Relaxed structures: amorphous Zn71W20Si9 oxide

A learned potential made each cell by melting and quenching, and DFT then relaxed it at 0 K.

A cell of the glass, with its volume free (O61Si4W8Zn29), relaxed in r2SCAN+rVV10:
102
Lattice="10.8641 0 0 0 10.8641 0 0 0 10.8641" pbc="T T T"
Zn 3.447 3.917 0.116
Zn 8.139 0.193 0.238
W 8.669 7.599 0.176
O 0.19 5.148 0.381
O 4.877 5.182 0.622
O 5.298 8.222 0.682
O 8.411 3.525 0.797
Zn 9.919 2.362 1.056
Zn 1.306 8.128 1.152
O 9.738 0.41 1.324
W 5.272 1.756 1.318
O 6.524 0.472 1.382
O 3.65 1.21 1.803
O 2.646 4.079 1.908
O 8.655 7.154 1.961
O 3.038 9.084 2.012
W 0.739 4.895 2.05
O 0.44 3.052 2.23
Zn 7.504 4.271 2.223
O 5.676 3.174 2.311
W 4.713 8.535 2.345
O 0.224 9.025 2.417
Zn 4.341 4.97 2.541
O 1.685 6.463 2.454
Si 10.413 10.507 2.589
Zn 2.099 2.1 2.693
O 4.453 6.931 3.016
O 6.736 8.496 2.96
O 0.901 0.506 3.054
O 10.199 5.305 3.078
O 6.906 5.728 3.322
Si 7.64 7.184 3.274
O 8.154 2.909 3.406
Zn 1.849 9.771 3.657
O 9.298 10.217 3.745
O 4.858 9.865 3.759
Zn 7.355 10.05 4.081
O 4.298 4.524 4.437
Zn 1.803 6.807 4.435
O 2.521 2.408 4.62
O 2.851 8.449 4.632
O 8.431 7.44 4.664
Zn 9.835 6.019 4.85
O 10.045 1.961 4.933
O 1.703 4.885 4.967
O 7.352 0.864 5.082
W 8.338 2.453 5.082
Zn 6.02 5.03 5.095
Si 2.997 3.876 5.181
Zn 10.245 9.28 5.236
Zn 0.936 1.423 5.28
O 0.21 7.448 5.392
W 4.424 9.022 5.503
O 0.992 10.38 5.56
O 6.332 8.972 5.66
O 6.965 3.511 5.85
O 9.377 4.395 5.823
O 6.836 6.238 6.394
Zn 0.339 4.279 6.502
O 4.291 7.538 6.511
O 8.692 9.458 6.501
O 3.915 10.365 6.511
O 3.357 3.769 6.77
W 7.779 7.806 6.778
Zn 7.457 0.077 6.943
O 8.663 1.857 7.184
Zn 8.002 4.619 7.208
O 0.59 2.449 7.251
Zn 0.375 7.269 7.365
Zn 1.519 10.4 7.37
O 9.228 6.989 7.473
O 1.153 5.563 7.78
Zn 2.488 2.517 7.98
Zn 3.085 5.313 8.032
O 6.151 0.531 8.234
O 6.865 8.272 8.235
O 1.505 8.603 8.159
Zn 5.003 7.85 8.312
O 10.687 0.226 8.374
Zn 4.381 0.013 8.48
W 9.968 1.864 8.516
O 2.596 0.735 8.591
O 9.832 3.877 8.684
O 7.031 4.025 8.796
Zn 6.711 2.171 8.894
O 4.54 6.127 8.967
O 3.864 9.114 9.228
O 2.504 3.863 9.413
Zn 0.678 4.568 9.441
Si 2.304 8.716 9.575
O 8.498 1.46 9.69
Zn 5.949 5.142 9.845
Zn 8.602 4.379 10.044
Zn 1.264 0.622 10.129
O 0.176 2.159 10.196
O 7.786 6.255 10.204
O 5.108 2.369 10.496
O 2.287 7.322 10.456
O 10.323 7.669 10.539
O 1.601 9.748 10.608
Zn 4.079 6.823 10.816
O 7.954 9.18 10.761

A cell of the glass, with its volume free (O58Si3W8Zn28), relaxed in r2SCAN+rVV10:
97
Lattice="10.6975 0 0 0 10.6975 0 0 0 10.6975" pbc="T T T"
W 6.458 1.641 0.196
O 10.196 9.743 0.331
Zn 1.264 10.26 0.524
O 0.717 1.472 0.68
O 4.634 5.046 0.771
Zn 9.748 5.767 0.844
O 7.884 9.154 0.811
O 8.558 1.64 0.868
O 6.625 3.331 0.861
O 2.361 3.861 0.968
Zn 6.044 9.053 1.022
W 6.397 5.412 1.295
O 6.251 0.401 1.441
O 4.099 9.01 1.44
Zn 8.844 10.623 1.738
W 1.247 2.763 1.813
O 6.185 7.114 1.943
O 8.197 5.101 2.021
Zn 8.592 3.178 2.08
Zn 3.243 5.272 2.064
O 2.161 6.77 2.141
O 10.289 6.916 2.409
O 1.315 9.443 2.352
O 10.564 3.613 2.528
O 2.211 1.995 3.072
O 5.789 4.655 3.091
W 1.089 7.83 3.115
Zn 3.642 9.395 3.276
O 9.061 10.424 3.639
O 8.299 2.227 3.763
Zn 9.192 5.817 3.782
Zn 6.249 7.649 3.83
O 3.29 4.812 3.99
O 5.445 9.324 4.257
Si 4.872 4.863 4.396
O 2.598 8.02 4.381
O 7.996 7.292 4.541
O 0.1 8.123 4.686
O 3.324 10.68 4.787
W 9.164 1.118 4.943
Zn 2.231 1.543 4.94
O 0.136 5.347 4.929
Zn 9.005 8.835 4.859
O 5.969 1.198 5.004
O 0.096 1.79 4.993
O 5.239 6.357 5.017
Zn 6.925 2.974 5.126
O 8.031 4.586 5.162
Zn 1.86 4.645 5.353
O 5.196 3.777 5.542
W 5.145 10.511 5.745
Zn 3.716 7.176 5.94
Zn 7.309 6.145 6.014
Zn 9.646 4.323 6.131
Zn 2.201 9.404 6.064
O 9.25 10.26 6.198
O 2.362 2.962 6.315
O 8.26 1.851 6.391
Zn 0.292 6.962 6.356
O 4.077 8.996 6.655
O 1.51 0.52 6.785
O 2.172 6.116 6.754
O 6.48 9.859 6.853
Zn 4.333 2.951 7.063
O 4.411 0.946 7.182
O 9.482 6.008 7.311
O 1.03 8.55 7.302
O 0.063 3.531 7.513
Zn 7.878 0.216 7.741
W 1.138 2.029 7.701
O 6.803 6.915 7.666
Zn 10.457 9.814 7.825
O 4.255 6.723 8.05
Zn 5.472 8.37 7.992
Zn 5.789 5.489 8.534
Zn 8.501 7.163 8.487
O 10.424 1.116 8.6
O 5.182 3.739 8.567
W 2.465 6.377 8.677
Zn 10.281 5.006 8.839
O 8.778 9.222 8.834
Zn 3.803 0.66 8.984
O 2.315 2.128 9.007
O 0.727 6.566 9.064
O 2.651 4.736 9.209
O 7.198 1.096 9.344
O 5.157 9.062 9.804
Zn 4.013 3.656 10.144
O 2.764 10.12 10.078
Zn 9.8 2.161 10.165
O 2.952 7.498 10.161
O 6.839 5.756 10.306
O 9.195 7.193 10.329
O 4.679 1.764 10.406
Si 9.042 8.803 10.436
O 10.011 4.104 10.467
Si 3.713 8.87 10.55

A cell of the glass, with its volume free (O60Si4W8Zn28), relaxed in r2SCAN+rVV10:
100
Lattice="10.9014 0 0 0 10.9014 0 0 0 10.9014" pbc="T T T"
Zn 8.93 4.084 0.034
Zn 5.425 6.905 0.048
O 5.59 8.746 0.286
O 1.91 5.07 0.387
Zn 10.27 9.626 0.447
Zn 0.341 6.308 0.523
Zn 6.838 10.061 0.714
O 2.874 10.189 0.913
Zn 9.262 1.282 1.106
O 10.191 2.991 1.241
O 7.745 5.161 1.206
O 8.636 10.364 1.243
Zn 3.673 3.576 1.406
O 2.974 1.755 1.474
Zn 6.878 3.23 1.54
O 4.607 6.06 1.557
O 5.515 0.245 1.946
O 10.208 5.946 2.144
O 0.138 9.793 2.207
Zn 1.843 9.013 2.266
W 3.868 0.456 2.521
O 8.061 2.104 2.496
O 5.357 3.677 2.459
O 1.63 7.089 2.648
O 8.441 7.759 2.665
W 8.132 6.003 2.777
Zn 9.379 9.406 3.029
O 3.018 4.475 3.087
Zn 9.748 3.161 3.233
W 4.543 5.58 3.304
O 6.436 6.134 3.387
O 3.283 9.85 3.414
W 0.53 6.042 3.613
O 0.494 4.148 3.723
Zn 7.813 0.92 3.941
O 4.106 1.601 3.878
O 8.729 4.783 3.946
O 3.957 7.012 4.135
Zn 5.651 2.859 4.196
Zn 2.183 3.077 4.158
O 1.527 1.27 4.443
O 9.81 1.502 4.549
O 8.238 10.039 4.452
O 10.405 7.073 4.641
Zn 4.157 8.772 4.849
O 5.015 4.561 4.903
O 1.724 5.865 5.125
O 6.894 1.995 5.322
O 5.883 9.219 5.253
O 10.843 9.868 5.419
W 0.25 0.706 5.561
Si 7.36 9.444 5.715
O 2.383 3.391 6.156
Zn 10.081 8.191 6.229
O 8.104 8.098 6.37
O 3.142 9.108 6.469
O 4.403 0.706 6.613
Zn 8.346 1.461 6.611
W 1.892 5.004 6.737
Zn 4.922 5.16 6.675
Zn 5.712 2.102 6.9
O 7.492 10.572 6.919
O 1.631 0.437 7.039
O 10.228 1.459 7.054
O 0.16 5.001 7.097
O 3.264 6.194 7.067
O 5.742 6.893 7.095
W 3.27 10.611 7.523
O 8.531 5.815 7.741
O 4.831 3.56 7.838
O 0.026 7.862 7.978
O 7.316 2.244 8.081
W 7.259 6.997 8.073
Zn 3.767 7.746 8.063
Zn 10.298 6.025 8.523
O 4.699 9.468 8.515
Zn 6.552 10.065 8.547
O 2.229 4.588 8.719
Zn 3.152 2.712 8.799
Zn 10.754 1.173 8.892
O 2.259 9.131 8.939
O 7.642 8.453 9.028
O 3.451 0.777 9.127
Si 0.68 8.793 9.174
Zn 5.811 4.175 9.413
O 6.504 6.01 9.519
O 10.812 10.206 9.508
Si 7.576 1.772 9.599
O 1.306 2.131 9.789
O 3.672 6.647 9.814
O 6.729 0.455 9.997
O 9.149 1.66 9.967
O 10.318 5.069 10.141
Si 2.975 5.216 10.058
O 4.061 3.994 10.418
Zn 3.989 9.426 10.412
O 7.101 3.114 10.49
O 0.404 8.007 10.595
Zn 2.213 0.757 10.75
Zn 0.648 3.554 10.872

A cell of the glass, with its volume free (O61Si4W8Zn29), relaxed in r2SCAN+rVV10:
102
Lattice="10.8615 0 0 0 10.8615 0 0 0 10.8615" pbc="T T T"
O 0.294 0.537 0.09
O 9.284 3.73 0.064
O 3.276 2.262 0.199
O 6.177 7.517 0.194
Zn 5.019 5.926 0.404
O 8.704 0.766 0.554
O 8.873 6.656 0.66
O 2.327 9.597 0.833
O 1.083 3.664 0.851
O 6.838 10.014 1.137
Si 6.221 0.684 1.238
Si 10.391 3.692 1.251
O 4.66 0.232 1.498
Zn 6.183 3.679 1.785
O 10.46 9.474 1.758
W 9.859 0.393 1.885
Zn 2.879 3.47 1.887
O 4.495 4.698 1.873
O 10.095 2.337 2.18
O 4.49 7.467 2.322
O 10.131 4.854 2.386
W 8.476 6.42 2.366
W 1.47 9.448 2.391
O 6.505 1.797 2.455
Zn 5.824 8.919 2.466
O 7.512 4.884 2.671
O 1.356 7.739 2.786
O 7.296 7.664 2.829
O 0.731 0.356 2.95
O 8.745 0.308 3.24
O 2.42 5.189 3.207
Zn 4.088 0.654 3.267
Zn 0.628 5.999 3.394
O 3.064 2.235 3.49
W 3.966 6.176 3.466
O 9.697 6.95 3.596
O 2.785 9.918 3.594
Zn 9.562 3.375 3.857
O 5.511 10.261 3.96
Zn 7.384 1.409 4.184
O 5.324 5.419 4.309
Zn 1.254 1.513 4.396
O 0.486 3.317 4.571
Zn 7.04 4.71 4.736
O 3.383 7.222 4.819
O 8.032 3.087 4.854
O 9.784 9.345 4.856
Zn 8.569 7.837 5.032
Zn 3.336 2.788 5.319
O 0.628 5.887 5.429
Zn 3.047 10.007 5.53
Si 6.036 10.018 5.498
O 6.827 8.62 5.585
Si 0.714 4.315 5.847
O 7.93 6.112 5.796
O 6.963 0.461 5.867
O 2.477 1.022 5.932
O 5.117 3.241 5.853
Zn 1.932 7.146 6.046
O 10.439 0.764 6.136
O 1.386 9.087 6.088
O 2.213 4 6.411
W 10.565 9.789 6.402
O 4.719 9.983 6.488
Zn 6.54 7.142 6.824
O 10.366 3.998 6.896
Zn 8.821 5.12 7.198
O 5.398 5.649 7.159
O 9.54 8.58 7.297
Zn 7.223 1.538 7.442
W 5.445 3.898 7.489
Zn 10.227 2.19 7.584
Zn 1.797 0.767 7.725
O 7.248 3.748 7.741
O 2.647 7.238 7.841
Zn 4.626 0.118 8.156
O 5.415 1.906 8.178
O 0.218 10.392 8.287
Zn 2.215 3.768 8.357
O 6.626 8.115 8.478
O 8.726 1.517 8.624
O 1.055 2.297 8.633
O 4.08 4.023 8.778
O 8.815 6.086 8.806
Zn 9.572 7.762 9.108
O 2.896 10.725 9.081
O 1.211 5.223 9.194
W 1.986 6.785 9.421
Zn 9.637 0.063 9.607
O 5.495 10.156 9.723
O 0.654 7.974 9.858
O 8.563 9.271 9.944
Zn 1.248 9.906 9.938
W 6.736 8.895 10.062
Zn 4.907 2.851 10.178
Zn 8.082 2.353 10.305
Zn 8.012 5.242 10.252
Zn 1.376 2.103 10.548
O 3.324 6.653 10.57
O 6.318 4.433 10.731
Zn 3.582 0.289 10.828
O 6.335 1.657 10.791

A cell of the glass, with its volume free (O58Si3W8Zn28), relaxed in r2SCAN+rVV10:
97
Lattice="10.7524 0 0 0 10.7524 0 0 0 10.7524" pbc="T T T"
O 3.073 1.371 0.013
Zn 6.692 6.171 0.2
Zn 4.585 8.065 0.204
O 9.849 8.312 0.221
O 4.214 10.008 0.18
O 8.783 5.361 0.277
Zn 10.682 4.429 0.432
O 1.171 5.894 0.425
O 5.291 2.415 0.808
O 1.669 10.02 0.894
O 3.783 5.152 1.052
W 4.52 0.826 1.228
O 2.926 7.651 1.226
O 9.906 0.859 1.252
Si 2.515 6.113 1.333
Zn 9.229 6.881 1.338
Zn 10.527 9.778 1.302
O 5.967 7.469 1.405
W 7.928 3.492 1.547
Zn 7.989 0.306 1.648
O 6.683 4.762 1.842
O 5.996 10.72 1.961
O 1.531 3.241 2.13
O 9.664 3.821 2.08
Zn 0.046 2.052 2.436
Zn 6.602 8.872 2.461
Zn 2.204 9.004 2.498
O 3.537 0.8 2.709
O 7.646 2.105 2.658
Zn 4.998 5.083 2.681
O 8.512 9.354 2.729
O 2.12 5.789 2.916
O 0.32 9.053 3.127
O 9.446 6.931 3.221
O 3.978 3.575 3.447
W 2.175 4.06 3.635
Si 9.619 8.537 3.639
O 3.578 8.691 3.801
O 10.213 1.73 4.216
Zn 9.694 5.207 4.216
O 4.903 6.25 4.197
Zn 4.045 1.744 4.333
O 6.257 8.868 4.445
O 0.536 4.15 4.512
O 8.011 4.307 4.537
O 2.123 2.226 4.591
Zn 8.341 2.449 4.718
W 4.77 7.896 4.839
O 9.326 8.732 5.248
O 2.807 4.73 5.447
O 5.234 1.314 5.625
W 0.555 2.165 5.702
O 7.885 1.041 5.937
Zn 7.538 5.406 6.02
O 9.625 6.251 5.993
Zn 7.464 8.745 6.144
O 6.558 7.023 6.427
O 0.425 0.571 6.468
O 9.972 3.086 6.465
O 4.051 8.195 6.467
Si 6.393 0.942 6.626
O 1.11 8.078 6.567
W 10.203 7.68 6.909
O 1.805 2.994 7.049
Zn 9.345 0.203 7.079
O 4.931 4.659 7.085
W 3.139 4.447 7.222
O 6.44 10.125 7.174
O 9.139 9.059 7.712
O 8.006 4.552 7.82
O 2.425 5.896 7.93
Zn 2.765 7.8 7.91
O 6.249 1.846 8.016
Zn 4.952 9.414 8.073
Zn 9.344 3.225 8.265
Zn 6.27 3.749 8.283
Zn 5.85 6.605 8.252
O 10.344 6.784 8.521
O 3.489 10.562 8.48
O 9.023 1.318 8.598
O 3.361 3.498 8.913
O 4.529 7.805 9.037
Zn 1.704 2.58 9.095
Zn 8.663 5.836 9.089
O 1.013 0.714 9.317
Zn 7.261 1.089 9.449
O 7.406 7.273 9.387
O 1.843 8.716 9.36
O 10.733 3.243 9.72
O 5.806 5.024 9.66
Zn 8.336 8.894 9.703
W 2.403 10.463 9.93
Zn 0.634 7.465 10.111
Zn 10.07 1.34 10.182
Zn 4.432 3.889 10.476
O 7.664 10.424 10.568
O 7.886 2.763 10.685

A cell of the glass, with its volume free (O61Si4W8Zn29), relaxed in r2SCAN+rVV10:
102
Lattice="10.7587 0 0 0 10.7587 0 0 0 10.7587" pbc="T T T"
O 7.837 9.537 0.272
Zn 0.669 0.684 0.373
Zn 8.882 2.105 0.449
Zn 4.359 2.791 0.405
O 10.301 5.483 0.512
W 3.701 10.427 0.496
Zn 8.492 4.952 0.696
O 10.222 8.277 0.718
Zn 5.536 5.408 0.756
O 2.494 3.648 0.914
Zn 2.561 5.625 0.881
O 7.285 1.45 1.131
O 2.445 1.194 1.326
O 7.253 6.21 1.41
Zn 6.878 10.458 1.725
O 10.487 0.036 1.894
O 4.836 0.079 1.884
O 5.237 3.683 1.92
Zn 0.029 6.726 1.973
Zn 0.911 9.323 2.045
O 8.644 3.57 2.153
O 2.842 9.241 2.28
O 6.486 8.638 2.388
Zn 6.777 2.693 2.453
O 1.878 6.31 2.536
W 2.178 2.536 2.616
O 4.952 6.377 2.61
O 0.462 2.7 2.789
Zn 3.346 7.504 3.034
W 6.778 7.068 3.062
O 8.033 0.184 3.545
Zn 9.97 0.671 3.54
Si 8.936 4.369 3.536
Zn 4.664 4.649 3.514
O 10.112 5.496 3.52
O 0.096 8.233 3.497
O 2.852 3.963 3.613
Zn 3.781 10.381 3.655
O 2.704 1.271 3.842
O 7.48 5.062 3.867
O 8.406 7.517 3.854
Zn 1.367 5.237 4.175
O 5.605 10.015 4.324
O 6.228 2.114 4.538
O 9.184 3.284 4.733
O 6.03 7.141 4.794
W 6.843 0.412 4.91
W 10.015 7.468 4.939
O 3.471 7.035 4.991
O 0.101 1.263 5.121
O 5.223 4.73 5.38
O 0.829 6.666 5.524
Si 10.441 2.739 5.646
O 0.841 3.909 5.633
O 3.124 9.908 5.641
Zn 7.266 5.018 5.8
Zn 1.939 0.851 5.855
Zn 4.908 2.838 5.879
O 9.85 8.792 6.03
O 8.088 0.347 6.208
O 9.017 6.143 6.231
W 4.842 6.536 6.224
Zn 2.174 7.896 6.248
O 3.194 2.279 6.365
O 5.689 10.726 6.661
Si 4.297 9.862 6.831
Zn 2.257 3.909 6.966
O 4.682 8.269 6.998
O 9.956 2.738 7.185
O 3.619 5.568 7.268
O 6.371 6.352 7.266
O 7.715 4.061 7.448
Zn 9.716 4.687 7.447
Zn 8.122 7.256 7.572
O 1.296 0.812 7.789
O 5.46 2.684 7.775
Zn 7.255 10.514 7.907
O 1.974 8.099 8.083
O 3.674 10.422 8.183
Zn 3.357 1.593 8.293
Zn 10.34 1.355 8.444
O 7.982 8.857 8.53
Zn 1.689 9.89 8.551
W 6.95 3.069 8.77
O 2.674 3.391 8.84
O 0.266 4.954 8.809
O 7.65 1.403 8.876
Zn 4.073 4.732 9.014
O 9.627 7.134 9.246
Zn 3.136 7.616 9.544
O 10.126 10.323 9.506
Si 0.08 6.176 9.874
Zn 1.163 3.505 10.026
O 5.62 3.895 9.962
O 8.151 3.736 10.058
W 9.184 8.925 10.106
O 4.258 1.104 10.228
O 10.559 2.169 10.291
O 4.069 6.066 10.431
O 1.502 6.755 10.365
O 4.347 8.958 10.509
O 1.935 10.042 10.59
